Relaxed point defects in AgCu2AsS4 (I-42m)

Each is one defect in a periodic cell, named by the atoms that it adds and removes. Nearby atoms may have rearranged, and its site needn't be the most stable one. Unless it was free, the lattice is the bulk crystal's, which may come from another functional.

One interstitial O atom (Ag6As6Cu12OS24, charge -2), loosely relaxed in r2SCAN:
49
Lattice="2.7652 -8.2955 -5.0863 2.7652 8.2955 -5.0863 8.2955 -2.7652 5.0863" pbc="T T T"
Cu 5.726 -2.709 -7.561
S 4.324 -1.261 -6.462
S 9.913 -1.286 -6.468
S 4.345 4.307 -6.495
S 6.855 1.23 -6.412
S 6.823 -4.268 -6.309
As 5.521 -5.641 -5.055
Ag 2.879 -2.852 -5.107
Ag 8.444 -2.758 -5.068
As 5.541 -0.013 -5.08
Ag 8.31 2.748 -4.963
S 6.8 -1.305 -3.772
S 4.169 1.164 -3.765
S 6.889 -6.749 -3.66
S 4.344 -4.291 -3.679
S 9.871 -4.275 -3.686
S 12.405 -1.282 -3.726
S 9.866 1.152 -3.685
S 6.692 4.295 -3.715
S 4.337 6.889 -3.72
Cu 11.132 -2.759 -2.556
Cu 5.261 2.711 -2.553
Cu 5.655 -8.257 -2.527
Cu 2.826 -5.566 -2.522
Cu 8.406 -5.539 -2.478
Cu 5.545 -2.742 -2.5
Cu 8.295 -0.124 -2.513
Cu 2.551 -0.017 -2.491
Cu 10.99 2.756 -2.487
Cu 8.334 5.297 -2.495
S 7.159 1.729 -1.874
S 1.304 1.646 -1.631
S 7.02 -4.092 -1.365
S 4.027 -1.42 -1.383
S 9.604 -7.101 -1.305
S 9.552 -1.584 -1.347
S 9.567 3.932 -1.21
Ag 5.574 0.209 -0.428
Ag 0.11 0.005 -0.191
Ag 11.103 0.006 -0.096
As 8.371 -8.325 0.019
As 8.285 -2.882 0.006
As 2.779 -2.703 0.001
As 8.12 2.426 0.127
O 7.18 1.101 0.862
S 9.562 -4.163 1.295
S 6.957 -1.725 1.291
S 9.858 1.603 1.366
Cu 8.245 -0.022 2.041

One interstitial O atom (Ag6As6Cu12OS24), loosely relaxed in r2SCAN:
49
Lattice="2.7652 -8.2955 -5.0863 2.7652 8.2955 -5.0863 8.2955 -2.7652 5.0863" pbc="T T T"
Cu 5.611 -2.716 -7.607
Cu 5.486 2.766 -7.604
S 6.775 -4.319 -6.49
S 4.281 -1.291 -6.437
S 9.831 -1.225 -6.447
S 6.767 1.236 -6.434
S 4.241 4.241 -6.402
As 5.475 -5.536 -5.135
Ag 8.278 -2.778 -5.143
Ag 13.75 -2.761 -5.068
As 5.519 -0.02 -5.079
As 5.495 5.526 -5.073
As 10.972 0.039 -4.99
Ag 8.23 2.712 -5.01
S 6.729 -6.76 -3.799
S 4.242 -4.301 -3.72
S 9.819 -4.25 -3.748
S 6.771 -1.287 -3.746
S 12.275 -1.241 -3.689
S 4.265 1.199 -3.705
S 6.756 4.305 -3.691
S 4.3 6.84 -3.739
S 9.724 1.218 -3.601
Cu 8.046 -5.203 -2.788
Cu 5.426 -2.715 -2.571
Cu 2.702 -0.069 -2.565
Cu 5.553 2.72 -2.562
Cu 5.558 -8.264 -2.514
O 9.624 -7.561 -2.543
Cu 11.105 -2.821 -2.523
Cu 8.202 -0.06 -2.453
Cu 11.04 2.743 -2.478
Cu 8.285 5.527 -2.538
S 6.854 -4.01 -1.353
S 9.503 -1.627 -1.397
S 1.467 1.454 -1.378
S 9.514 4.014 -1.361
S 9.186 -6.673 -1.34
S 3.981 -1.505 -1.329
S 6.988 1.475 -1.31
Ag 11.074 -5.669 -0.084
As 8.27 -2.898 -0.037
Ag 10.993 -0.152 -0.009
As 8.29 2.739 0
Ag 5.538 -0.086 0.071
S 9.548 -4.136 1.326
S 7.119 -1.646 1.31
S 9.686 1.59 1.287
Cu 8.659 -0.181 2.19

One interstitial O atom (Ag6As6Cu12OS24, charge +2), loosely relaxed in r2SCAN:
49
Lattice="2.7652 -8.2955 -5.0863 2.7652 8.2955 -5.0863 8.2955 -2.7652 5.0863" pbc="T T T"
Cu 5.666 -2.721 -7.633
Cu 5.53 2.724 -7.61
S 6.787 -4.306 -6.478
S 4.308 -1.266 -6.485
S 9.846 -1.232 -6.482
S 6.808 1.237 -6.438
S 4.265 4.223 -6.438
As 5.478 -5.538 -5.161
Ag 2.814 -2.755 -5.14
Ag 8.285 -2.73 -5.146
As 5.521 0 -5.097
As 5.51 5.512 -5.087
As 10.941 0.03 -4.989
Ag 8.193 2.757 -4.987
S 6.715 -6.761 -3.796
S 4.195 -4.313 -3.783
S 9.787 -4.219 -3.755
S 4.241 1.218 -3.754
S 4.287 6.846 -3.784
S 6.741 -1.291 -3.746
S 12.27 -1.234 -3.71
S 9.695 1.219 -3.618
S 6.714 4.287 -3.644
Cu 8.062 -5.246 -2.742
O 9.627 -7.504 -2.568
Cu 5.444 -2.8 -2.608
Cu 2.78 -0.133 -2.598
Cu 5.556 -8.307 -2.546
Cu 11.081 -2.807 -2.526
Cu 8.206 -0.101 -2.468
Cu 5.515 2.681 -2.532
Cu 11.022 2.708 -2.461
Cu 8.301 5.459 -2.511
S 1.529 1.409 -1.441
S 9.234 -6.656 -1.329
S 6.872 -4.025 -1.324
S 9.527 -1.596 -1.347
S 4.036 -1.544 -1.33
S 6.979 1.443 -1.321
S 9.539 3.977 -1.298
Ag 11.019 -10.995 0.002
As 8.276 -2.878 -0.025
Ag 10.972 -0.002 0.017
As 8.232 2.734 0.01
Ag 5.531 -0.089 0.09
S 7.073 -1.657 1.342
S 9.515 -4.136 1.351
S 9.629 1.609 1.38
Cu 8.589 -0.177 2.244

One interstitial O atom (Ag6As6Cu12OS24, charge -1, atomic moments summing to 0.9 μB), loosely relaxed in r2SCAN:
49
Lattice="2.7652 -8.2955 -5.0863 2.7652 8.2955 -5.0863 8.2955 -2.7652 5.0863" pbc="T T T"
Cu 5.742 -2.641 -7.558
S 9.888 -1.262 -6.509
S 4.306 -1.246 -6.47
S 4.336 4.294 -6.498
S 6.852 -4.254 -6.385
S 6.835 1.234 -6.436
As 5.521 -5.511 -5.112
Ag 2.808 -2.798 -5.123
Ag 8.478 -2.75 -5.084
As 5.544 -0.015 -5.099
As 11.082 -0.011 -5.074
Ag 8.308 2.744 -5.016
S 6.797 -6.786 -3.84
S 6.795 -1.319 -3.8
S 4.214 1.196 -3.786
S 4.346 6.897 -3.773
S 4.293 -4.276 -3.718
S 9.838 -4.324 -3.698
S 12.34 -1.266 -3.723
S 9.836 1.189 -3.684
S 6.727 4.298 -3.74
Cu 5.359 2.786 -2.664
Cu 5.628 -8.254 -2.553
Cu 8.274 -5.559 -2.571
Cu 11.069 -2.781 -2.565
Cu 8.276 -0.089 -2.563
Cu 2.799 -5.564 -2.546
Cu 5.53 -2.759 -2.53
Cu 2.694 -0.046 -2.541
Cu 11.006 2.76 -2.476
Cu 8.319 5.304 -2.474
S 7.052 1.629 -1.737
S 7.015 -4.079 -1.369
S 9.526 -1.572 -1.358
S 4.067 -1.453 -1.355
S 1.457 1.551 -1.45
S 9.53 -7.052 -1.315
S 9.519 3.883 -1.232
Ag 5.716 0.014 -0.266
Ag 11.066 -0.017 -0.117
As 8.279 -2.862 0.019
As 2.777 -2.72 -0.018
As 8.142 2.398 0.154
O 7.321 1.015 0.958
S 9.562 -4.12 1.344
S 7.022 -1.732 1.394
S 9.935 1.623 1.371
Cu 8.412 0.116 2.284
Ag 8.25 -2.782 4.973

One interstitial O atom (Ag6As6Cu12OS24, charge +1, atomic moments summing to 0.9 μB), loosely relaxed in r2SCAN:
49
Lattice="2.7652 -8.2955 -5.0863 2.7652 8.2955 -5.0863 8.2955 -2.7652 5.0863" pbc="T T T"
Cu 5.633 -2.71 -7.613
Cu 5.508 2.756 -7.586
S 6.777 -4.316 -6.488
S 4.29 -1.272 -6.456
S 9.828 -1.237 -6.459
S 6.783 1.237 -6.429
S 4.245 4.236 -6.404
As 5.476 -5.535 -5.147
Ag 8.27 -2.778 -5.13
Ag 13.753 -2.753 -5.076
As 5.521 -0.013 -5.085
As 5.5 5.523 -5.077
As 10.954 0.016 -4.993
Ag 8.21 2.727 -4.997
S 6.718 -6.757 -3.792
S 4.207 -4.31 -3.758
S 4.294 6.847 -3.755
S 9.82 -4.232 -3.746
S 6.762 -1.283 -3.742
S 12.293 -1.222 -3.705
S 4.259 1.204 -3.721
S 6.736 4.299 -3.676
S 9.724 1.22 -3.618
Cu 8.053 -5.205 -2.777
O 9.625 -7.526 -2.57
Cu 5.436 -2.765 -2.609
Cu 2.739 -0.115 -2.592
Cu 5.543 2.709 -2.555
Cu 5.558 -8.282 -2.523
Cu 11.115 -2.792 -2.537
Cu 8.206 -0.059 -2.462
Cu 11.04 2.73 -2.472
Cu 8.283 5.507 -2.533
S 9.517 -1.607 -1.385
S 1.504 1.416 -1.4
S 9.207 -6.665 -1.345
S 6.862 -4.015 -1.331
S 4.012 -1.534 -1.331
S 6.975 1.458 -1.304
S 9.518 3.989 -1.342
Ag 11.085 -5.587 -0.071
As 8.282 -2.889 -0.041
Ag 10.981 -0.095 0.007
As 8.262 2.734 0.003
Ag 5.526 -0.1 0.091
S 9.531 -4.143 1.329
S 7.103 -1.658 1.33
S 9.667 1.597 1.339
Cu 8.614 -0.167 2.232

One interstitial F atom (Ag6As6Cu12FS24, charge -1), loosely relaxed in r2SCAN:
49
Lattice="2.7652 -8.2955 -5.0863 2.7652 8.2955 -5.0863 8.2955 -2.7652 5.0863" pbc="T T T"
Cu 5.607 -2.745 -7.648
S 4.308 -1.27 -6.467
S 9.877 -1.241 -6.479
S 4.3 4.285 -6.481
S 6.805 -4.281 -6.425
S 6.818 1.242 -6.428
As 5.524 -5.542 -5.079
Ag 2.789 -2.715 -5.052
Ag 8.364 -2.739 -5.146
As 5.532 -0.011 -5.093
Ag 8.299 2.761 -5.027
S 6.781 -1.297 -3.767
S 4.235 1.217 -3.755
S 6.779 -6.768 -3.746
S 4.293 -4.269 -3.728
S 9.834 -4.191 -3.715
S 12.353 -1.248 -3.702
S 9.836 1.207 -3.707
S 6.764 4.316 -3.72
S 4.32 6.828 -3.732
Cu 8.326 -5.528 -2.55
Cu 8.321 -0.134 -2.581
Cu 5.44 2.77 -2.614
Cu 5.584 -8.285 -2.535
Cu 2.803 -5.537 -2.536
Cu 5.579 -2.807 -2.527
Cu 11.106 -2.751 -2.526
Cu 2.728 -0.027 -2.532
Cu 10.989 2.757 -2.482
Cu 8.357 5.452 -2.52
S 7.125 1.582 -1.686
S 4.037 -1.538 -1.39
S 1.501 1.504 -1.363
S 9.587 -7.039 -1.26
S 7.056 -4.067 -1.341
S 9.57 -1.546 -1.326
S 9.518 3.964 -1.261
Ag 5.525 0.088 -0.379
As 8.338 -8.297 0.021
As 8.274 -2.786 0.029
As 2.767 -2.748 -0.004
Ag 11.078 0.034 -0.034
Ag 11.033 5.506 -0.041
As 8.149 2.598 0.085
F 6.937 1.351 1.047
S 7.026 -1.544 1.333
S 9.517 -4.047 1.387
S 9.663 1.531 1.387
Cu 8.313 -0.02 2.511

One interstitial F atom (Ag6As6Cu12FS24, charge +1), loosely relaxed in r2SCAN:
49
Lattice="2.7652 -8.2955 -5.0863 2.7652 8.2955 -5.0863 8.2955 -2.7652 5.0863" pbc="T T T"
Cu 5.449 -2.778 -7.679
Cu 8.338 -0.652 -7.444
S 6.805 -4.251 -6.55
S 4.22 -1.271 -6.498
S 4.423 4.084 -6.537
S 9.972 -1.552 -6.381
F 6.108 1.013 -5.703
As 5.391 -5.287 -5.229
Ag 13.766 -2.794 -5.064
Ag 8.122 -2.682 -5.098
As 11.048 -0.054 -5.062
Ag 2.803 2.836 -5.081
As 5.531 5.38 -5.1
As 5.184 -0.196 -4.782
S 4.279 -3.903 -3.933
S 9.745 1.206 -3.752
S 6.827 4.142 -3.761
S 4.244 6.658 -3.802
S 9.813 -4.189 -3.743
S 12.388 -1.192 -3.67
S 6.664 -6.423 -3.633
S 6.78 -1.164 -3.628
S 4.114 1.235 -3.533
Cu 3.042 -5.445 -2.885
Cu 8.379 -5.359 -2.475
Cu 5.529 -2.67 -2.455
Cu 11.061 -2.702 -2.515
Cu 11.118 2.534 -2.511
Cu 5.553 2.724 -2.531
Cu 2.626 -0.033 -2.37
Cu 8.287 0.064 -2.408
S 5.072 -6.784 -2.343
S 9.445 -7.059 -1.39
S 9.632 3.872 -1.354
S 7.055 -3.917 -1.314
S 3.973 -1.522 -1.257
S 9.573 -1.457 -1.312
S 1.392 1.586 -1.32
S 6.933 1.478 -1.215
Ag 5.572 -5.569 -0.097
Ag 10.751 -5.362 -0.113
As 8.28 -2.695 0.046
As 8.264 2.776 0.022
Ag 5.268 0.087 0.173
S 6.969 -1.485 1.344
S 9.475 1.494 1.372
S 9.435 -3.988 1.471
Cu 5.656 -2.982 2.451
Cu 8.193 0.006 2.533

One interstitial F atom (Ag6As6Cu12FS24, atomic moments summing to 0.9 μB), loosely relaxed in r2SCAN:
49
Lattice="2.7652 -8.2955 -5.0863 2.7652 8.2955 -5.0863 8.2955 -2.7652 5.0863" pbc="T T T"
Cu 5.623 -2.739 -7.645
S 4.309 -1.271 -6.467
S 9.876 -1.248 -6.486
S 4.293 4.278 -6.492
S 6.814 -4.272 -6.425
S 6.828 1.243 -6.419
As 5.519 -5.519 -5.084
Ag 8.37 -2.724 -5.13
As 5.538 -0.014 -5.096
As 11.093 -0.008 -5.056
Ag 2.784 2.802 -5.115
Ag 2.798 -2.7 -5.042
Ag 8.3 2.781 -5.023
S 6.762 -6.778 -3.771
S 6.776 -1.3 -3.76
S 4.242 1.218 -3.763
S 4.282 -4.269 -3.723
S 9.827 -4.19 -3.709
S 12.35 -1.258 -3.706
S 9.829 1.212 -3.708
S 6.754 4.314 -3.719
S 4.316 6.83 -3.745
Cu 8.332 -5.549 -2.558
Cu 8.32 -0.127 -2.585
Cu 5.441 2.767 -2.61
Cu 5.582 -8.294 -2.537
Cu 2.804 -5.552 -2.532
Cu 5.572 -2.809 -2.519
Cu 11.103 -2.752 -2.522
Cu 2.733 -0.017 -2.537
Cu 10.986 2.766 -2.483
Cu 8.356 5.441 -2.525
S 7.115 1.575 -1.679
S 7.06 -4.076 -1.354
S 4.035 -1.53 -1.391
S 1.489 1.516 -1.389
S 9.572 -1.538 -1.325
S 9.519 3.962 -1.25
S 9.587 -7.037 -1.232
Ag 5.549 0.064 -0.359
As 2.762 -2.752 -0.018
As 8.289 -2.793 0.016
As 8.144 2.599 0.09
F 6.942 1.345 1.071
S 7.019 -1.567 1.323
S 9.518 -4.044 1.39
S 9.673 1.539 1.385
Cu 8.297 0 2.497
Ag 8.289 -2.786 5.045

One interstitial Fe atom (Ag6As6Cu12FeS24, charge +2, atomic moments summing to 3.8 μB), relaxed in r2SCAN:
49
Lattice="2.7652 -8.2955 -5.0863 2.7652 8.2955 -5.0863 8.2955 -2.7652 5.0863" pbc="T T T"
Cu 8.247 -0.005 -7.655
Cu 5.543 -2.775 -7.589
S 9.784 -1.222 -6.483
S 6.759 1.225 -6.457
S 6.824 -4.278 -6.441
S 4.234 -1.262 -6.445
S 4.282 4.243 -6.439
Ag 2.816 -8.219 -5.085
As 5.552 -5.519 -5.098
Ag 2.816 -2.847 -5.104
Ag 8.284 -2.696 -5.115
As 5.517 -0.018 -5.1
Ag 2.88 2.705 -5.08
Ag 8.224 2.69 -5.062
As 5.51 5.507 -5.066
S 6.762 -6.807 -3.75
S 4.304 -4.312 -3.716
S 6.746 -1.265 -3.717
S 12.324 -1.222 -3.742
S 4.297 1.204 -3.692
S 9.839 1.268 -3.729
S 6.816 4.296 -3.716
S 4.253 6.764 -3.737
S 9.735 -4.156 -3.64
Cu 8.268 0.035 -2.661
Cu 8.262 -5.551 -2.594
Cu 5.527 2.772 -2.587
Cu 2.765 -5.529 -2.549
Cu 5.545 -2.813 -2.53
Cu 11.106 -2.704 -2.543
Cu 2.772 -0.055 -2.53
Cu 11.086 2.746 -2.502
S 9.531 -7.026 -1.363
S 6.983 -4.133 -1.388
S 4.011 -1.582 -1.365
S 1.564 1.515 -1.396
S 9.639 4.139 -1.435
S 9.473 -1.514 -1.294
S 7.097 1.558 -1.309
As 8.285 -8.302 -0.017
As 8.293 -3.015 0.005
Ag 5.433 -0.038 -0.026
Fe 8.312 0.052 -0.005
As 8.282 3.084 -0.01
S 7.141 -1.498 1.298
S 9.492 1.6 1.277
S 9.608 -4.109 1.399
Cu 5.509 -2.71 2.555
Cu 8.331 0.042 2.64

One interstitial Fe atom (Ag6As6Cu12FeS24, charge +4), loosely relaxed in r2SCAN:
49
Lattice="2.7652 -8.2955 -5.0863 2.7652 8.2955 -5.0863 8.2955 -2.7652 5.0863" pbc="T T T"
Cu 8.211 -0.007 -7.661
Cu 5.524 -2.8 -7.591
S 9.794 -1.196 -6.516
S 6.742 1.223 -6.457
S 6.828 -4.292 -6.438
S 4.194 -1.268 -6.45
S 4.257 4.215 -6.404
Ag 8.3 -2.678 -5.152
Ag 2.828 -8.159 -5.053
As 5.546 -5.54 -5.111
Ag 2.842 -2.899 -5.112
As 5.516 -0.042 -5.103
Ag 2.891 2.628 -5.058
Ag 8.187 2.669 -5.038
As 5.492 5.476 -5.039
S 6.755 -6.828 -3.767
S 4.307 -4.326 -3.713
S 6.751 -1.295 -3.722
S 12.3 -1.202 -3.728
S 4.314 1.169 -3.664
S 9.825 1.278 -3.722
S 6.829 4.289 -3.676
S 4.214 6.751 -3.743
S 9.704 -4.086 -3.605
Cu 8.266 0.021 -2.652
Cu 2.762 -5.515 -2.553
Cu 8.262 -5.544 -2.63
Cu 5.56 2.722 -2.553
Cu 5.539 -2.831 -2.535
Cu 11.072 -2.641 -2.489
Cu 2.798 -0.093 -2.497
Cu 11.102 2.735 -2.5
S 9.696 4.227 -1.486
S 9.524 -7.002 -1.375
S 6.948 -4.193 -1.393
S 1.563 1.521 -1.426
S 4.013 -1.623 -1.331
S 9.38 -1.437 -1.186
S 7.2 1.514 -1.194
As 8.275 -8.278 -0.025
As 8.285 -3.13 0.011
Ag 5.437 -0.049 -0.037
Fe 8.323 0.064 -0.01
As 8.299 3.238 -0.03
S 9.43 1.557 1.133
S 7.228 -1.385 1.18
S 9.648 -4.151 1.401
Cu 5.56 -2.635 2.491
Cu 8.342 0.093 2.617

One interstitial Fe atom (Ag6As6Cu12FeS24, atomic moments summing to 3.8 μB), loosely relaxed in r2SCAN:
49
Lattice="2.7652 -8.2955 -5.0863 2.7652 8.2955 -5.0863 8.2955 -2.7652 5.0863" pbc="T T T"
Cu 5.567 -3.002 -7.635
Cu 8.178 0.024 -7.641
Cu 5.481 2.828 -7.611
S 4.372 -1.325 -6.588
S 4.187 4.315 -6.492
S 6.877 -4.403 -6.415
S 6.75 1.309 -6.434
S 9.637 -1.162 -6.35
As 5.542 -0.025 -5.126
As 5.481 5.495 -5.095
As 5.522 -5.529 -5.041
Ag 8.226 -2.804 -5.038
Ag 2.944 -2.647 -5.044
S 12.415 -1.181 -3.861
S 9.847 -4.269 -3.781
S 6.734 -6.752 -3.656
S 4.292 -4.256 -3.695
S 6.785 -1.224 -3.72
S 4.305 1.213 -3.738
S 9.809 1.315 -3.725
S 6.74 4.243 -3.707
S 4.236 6.705 -3.698
Cu 11.311 -2.86 -2.816
Cu 8.322 -5.507 -2.608
Cu 2.754 0.021 -2.568
Cu 5.575 -2.742 -2.527
Cu 8.397 -0.057 -2.544
Cu 5.622 2.605 -2.513
Cu 8.039 5.658 -2.497
S 9.799 -1.602 -1.637
S 9.543 4.243 -1.633
S 7.1 -4.006 -1.425
S 3.973 -1.565 -1.386
S 1.53 1.484 -1.294
S 9.512 -6.845 -1.184
S 7.19 1.378 -1.232
As 8.432 -2.701 -0.177
Ag 11.087 -0.097 -0.07
As 8.502 2.931 -0.054
As 8.266 -8.227 0.004
Ag 5.555 -5.453 -0.044
Ag 5.288 0.012 -0.008
Ag 11.078 5.391 -0.045
Fe 8.128 -0.295 0.216
S 9.607 -3.961 1.266
S 9.491 1.213 1.403
S 6.725 -1.169 1.684
Cu 8.299 -5.417 2.467
Cu 8.199 0.024 2.899

One interstitial Fe atom (Ag6As6Cu12FeS24, charge -2, atomic moments summing to 3.7 μB), relaxed in r2SCAN:
49
Lattice="2.7652 -8.2955 -5.0863 2.7652 8.2955 -5.0863 8.2955 -2.7652 5.0863" pbc="T T T"
Cu 8.195 -0.013 -7.55
Cu 5.352 2.713 -7.582
Cu 5.53 -2.894 -7.523
S 4.395 -1.215 -6.537
S 4.107 4.229 -6.398
S 6.85 -4.347 -6.338
S 6.768 1.319 -6.341
S 9.692 -1.127 -6.243
Ag 2.997 -2.825 -5.274
As 5.461 -5.599 -5.087
As 5.416 5.5 -5.085
Ag 13.614 -2.85 -5.043
As 5.575 -0.029 -5.029
Ag 8.318 2.807 -4.966
Ag 8.383 -2.866 -4.948
S 10.066 -4.422 -3.916
S 6.683 -6.834 -3.735
S 4.173 -4.399 -3.729
S 12.157 -1.301 -3.672
S 6.784 4.458 -3.662
S 4.182 6.785 -3.697
S 6.787 -1.318 -3.634
S 4.402 1.253 -3.635
S 9.62 1.197 -3.466
Cu 8.284 -5.573 -2.677
Cu 2.806 -0.104 -2.662
Cu 5.576 -2.938 -2.601
Cu 10.962 -2.918 -2.526
Cu 5.731 2.823 -2.399
Cu 8.2 -0.14 -2.278
S 9.612 4.598 -2.024
S 9.799 -6.925 -1.643
S 3.966 -1.748 -1.483
S 7.065 -4.198 -1.442
S 9.492 -1.727 -1.301
S 1.551 1.202 -1.282
S 7.29 1.653 -1.207
Ag 5.098 0.18 -0.46
As 9.03 3.153 -0.439
Ag 11.012 -0.255 0.029
As 8.252 -8.073 0.143
As 8.191 -2.924 0.136
S 6.808 -0.837 1.121
S 9.739 -4.253 1.2
Fe 7.363 1.412 1.26
S 9.699 1.289 1.486
Cu 5.356 -2.13 2.291
Cu 8.271 -5.478 2.497
Cu 8.535 -0.339 2.594

One interstitial Fe atom (Ag6As6Cu12FeS24, charge -1, atomic moments summing to 2.9 μB), loosely relaxed in r2SCAN:
49
Lattice="2.7652 -8.2955 -5.0863 2.7652 8.2955 -5.0863 8.2955 -2.7652 5.0863" pbc="T T T"
Cu 5.522 -2.59 -7.846
Cu 5.584 2.69 -7.526
Cu 8.406 -0.014 -7.415
S 4.307 -1.257 -6.488
S 4.316 4.248 -6.366
S 6.888 1.258 -6.292
S 9.932 -1.114 -6.084
As 5.496 -5.625 -5.305
Ag 8.113 -2.807 -5.24
Ag 2.907 -2.759 -5.065
As 5.55 -0.035 -5.077
Ag 2.751 -8.048 -5.029
Ag 8.496 2.684 -4.856
As 11.221 0.34 -4.522
S 9.812 -4.105 -3.881
S 4.226 -4.439 -3.846
S 4.388 6.938 -3.769
S 6.737 -1.348 -3.709
S 4.313 1.21 -3.713
S 6.864 4.395 -3.71
S 6.955 -6.974 -3.648
S 12.271 -1.321 -3.429
S 9.607 1.147 -3.203
Cu 8.405 -5.496 -2.788
Cu 5.504 -2.961 -2.675
Cu 2.699 -0.055 -2.662
Cu 5.489 2.898 -2.653
Fe 8.42 -8.202 -2.485
Cu 10.941 -2.841 -2.395
Cu 11.038 2.753 -2.435
Cu 8.281 5.692 -2.393
Cu 7.975 -0.16 -2.259
S 9.903 -6.793 -1.729
S 1.396 1.503 -1.623
S 3.871 4.086 -1.584
S 6.974 -4.277 -1.517
S 3.995 -1.618 -1.532
S 6.894 1.644 -1.364
S 9.367 -1.675 -1.284
S 9.591 4.164 -1.335
Ag 5.43 -0.105 -0.25
Ag 11.075 -0.242 -0.127
As 8.28 2.874 -0.097
As 8.117 -3.031 -0.004
As 2.8 -2.725 -0.006
S 9.702 1.63 1.049
S 9.537 -4.211 1.301
S 6.904 -1.336 1.388
Cu 8.431 0.126 2.174

One interstitial Fe atom (Ag6As6Cu12FeS24, charge +1, atomic moments summing to 3 μB), relaxed in r2SCAN:
49
Lattice="2.7652 -8.2955 -5.0863 2.7652 8.2955 -5.0863 8.2955 -2.7652 5.0863" pbc="T T T"
Cu 8.25 -0.007 -7.651
Cu 5.522 -2.789 -7.619
S 6.817 -4.279 -6.453
S 4.235 -1.248 -6.475
S 9.79 -1.229 -6.489
S 6.758 1.219 -6.452
S 4.285 4.224 -6.429
Ag 2.829 -2.862 -5.157
Ag 2.816 -8.226 -5.096
As 5.555 -5.529 -5.105
Ag 8.278 -2.7 -5.128
As 5.509 -0.029 -5.099
Ag 2.865 2.712 -5.051
As 5.512 5.496 -5.063
Ag 8.203 2.659 -5.015
S 6.763 -6.813 -3.757
S 4.297 -4.318 -3.733
S 6.741 -1.271 -3.718
S 12.322 -1.232 -3.745
S 4.301 1.202 -3.688
S 9.849 1.256 -3.707
S 6.812 4.306 -3.691
S 4.253 6.763 -3.739
S 9.676 -4.097 -3.577
Cu 8.254 0.038 -2.664
Cu 2.766 -5.539 -2.554
Cu 8.242 -5.547 -2.571
Cu 5.546 2.755 -2.568
Cu 5.541 -2.823 -2.54
Cu 11.069 -2.661 -2.504
Cu 2.795 -0.063 -2.509
Cu 11.108 2.739 -2.511
S 9.685 4.186 -1.51
S 9.518 -7.039 -1.382
S 6.921 -4.176 -1.367
S 1.57 1.511 -1.403
S 4.027 -1.594 -1.349
S 9.443 -1.487 -1.26
S 7.109 1.567 -1.281
As 8.284 -8.302 -0.016
As 8.304 -3.068 0.01
Ag 5.449 -0.036 -0.029
Fe 8.312 0.074 -0.005
As 8.277 3.174 -0.008
S 7.179 -1.485 1.266
S 9.467 1.61 1.263
S 9.679 -4.155 1.398
Cu 5.543 -2.67 2.5
Cu 8.339 0.045 2.642

One interstitial Fe atom (Ag6As6Cu12FeS24, charge +3, atomic moments summing to 1.2 μB), loosely relaxed in r2SCAN:
49
Lattice="2.7652 -8.2955 -5.0863 2.7652 8.2955 -5.0863 8.2955 -2.7652 5.0863" pbc="T T T"
Cu 5.549 -2.793 -7.597
Cu 8.252 -0.009 -7.648
S 4.221 -1.263 -6.482
S 9.796 -1.222 -6.499
S 6.755 1.216 -6.463
S 6.833 -4.292 -6.437
S 4.279 4.221 -6.435
As 5.547 -5.537 -5.116
Ag 2.831 -2.842 -5.129
Ag 8.292 -2.679 -5.128
As 5.504 -0.038 -5.115
As 5.514 5.495 -5.065
Ag 2.822 -8.196 -5.045
Ag 2.882 2.723 -5.041
Ag 8.202 2.653 -5.024
S 6.756 -6.819 -3.76
S 4.3 -4.311 -3.735
S 6.74 -1.286 -3.732
S 12.315 -1.212 -3.736
S 4.297 1.195 -3.696
S 9.832 1.258 -3.711
S 6.817 4.285 -3.696
S 4.244 6.759 -3.738
S 9.683 -4.086 -3.59
Cu 8.256 0.018 -2.673
Cu 2.777 -5.523 -2.551
Cu 8.249 -5.545 -2.59
Cu 5.55 2.732 -2.561
Cu 5.53 -2.812 -2.533
Cu 11.074 -2.647 -2.505
Cu 2.801 -0.059 -2.525
Cu 11.093 2.731 -2.507
S 9.698 4.205 -1.472
S 9.533 -7.016 -1.377
S 6.913 -4.196 -1.388
S 1.556 1.494 -1.403
S 4.027 -1.582 -1.343
S 7.115 1.527 -1.286
S 9.437 -1.476 -1.247
As 8.287 -8.283 -0.029
As 8.28 -3.084 0
Ag 5.45 -0.017 -0.02
Fe 8.313 0.061 -0.012
As 8.275 3.164 -0.018
S 9.469 1.584 1.244
S 7.175 -1.452 1.252
S 9.653 -4.157 1.406
Cu 5.539 -2.679 2.512
Cu 8.351 0.059 2.654

One interstitial Fe atom (Ag6As6Cu12FeS24, charge -3, atomic moments summing to 1.2 μB), relaxed in r2SCAN:
49
Lattice="2.7652 -8.2955 -5.0863 2.7652 8.2955 -5.0863 8.2955 -2.7652 5.0863" pbc="T T T"
Cu 5.553 -2.917 -7.56
Cu 8.187 0.007 -7.564
Cu 5.256 2.681 -7.455
S 6.997 -4.296 -6.466
S 4.385 -1.305 -6.487
S 6.727 1.273 -6.317
S 4.033 4.253 -6.317
S 9.703 -1.083 -6.232
As 5.315 -5.451 -5.15
Ag 2.973 -2.933 -5.216
Ag 13.586 -2.812 -5.063
As 5.416 5.538 -5.081
Ag 8.427 -2.889 -4.993
As 5.575 -0.1 -4.986
Ag 8.285 2.767 -4.97
S 10.095 -4.466 -3.922
S 6.556 -6.752 -3.779
S 6.871 4.551 -3.716
S 4.169 6.821 -3.708
S 6.801 -1.39 -3.583
S 12.134 -1.333 -3.63
S 4.446 1.241 -3.608
S 4.049 -4.38 -3.497
S 9.622 1.185 -3.463
Cu 8.257 -5.689 -2.705
Cu 2.839 -0.13 -2.665
Cu 5.58 -2.987 -2.516
Cu 10.979 -2.999 -2.491
Cu 5.846 2.876 -2.478
Cu 8.215 -0.173 -2.278
S 9.576 4.627 -2.07
S 9.88 -6.944 -1.724
S 7.112 -4.275 -1.43
S 3.989 -1.703 -1.441
S 9.501 -1.776 -1.288
S 1.513 1.137 -1.339
S 7.333 1.679 -1.223
As 9.041 3.173 -0.475
Ag 5.051 0.315 -0.437
As 8.181 -2.963 0.137
Ag 11 -0.314 0.071
As 8.302 -8.049 0.157
S 6.848 -0.754 1.011
S 9.728 -4.254 1.202
Fe 7.381 1.488 1.173
S 9.671 1.285 1.472
Cu 5.426 -1.977 2.288
Cu 8.262 -5.466 2.51
Cu 8.523 -0.364 2.546
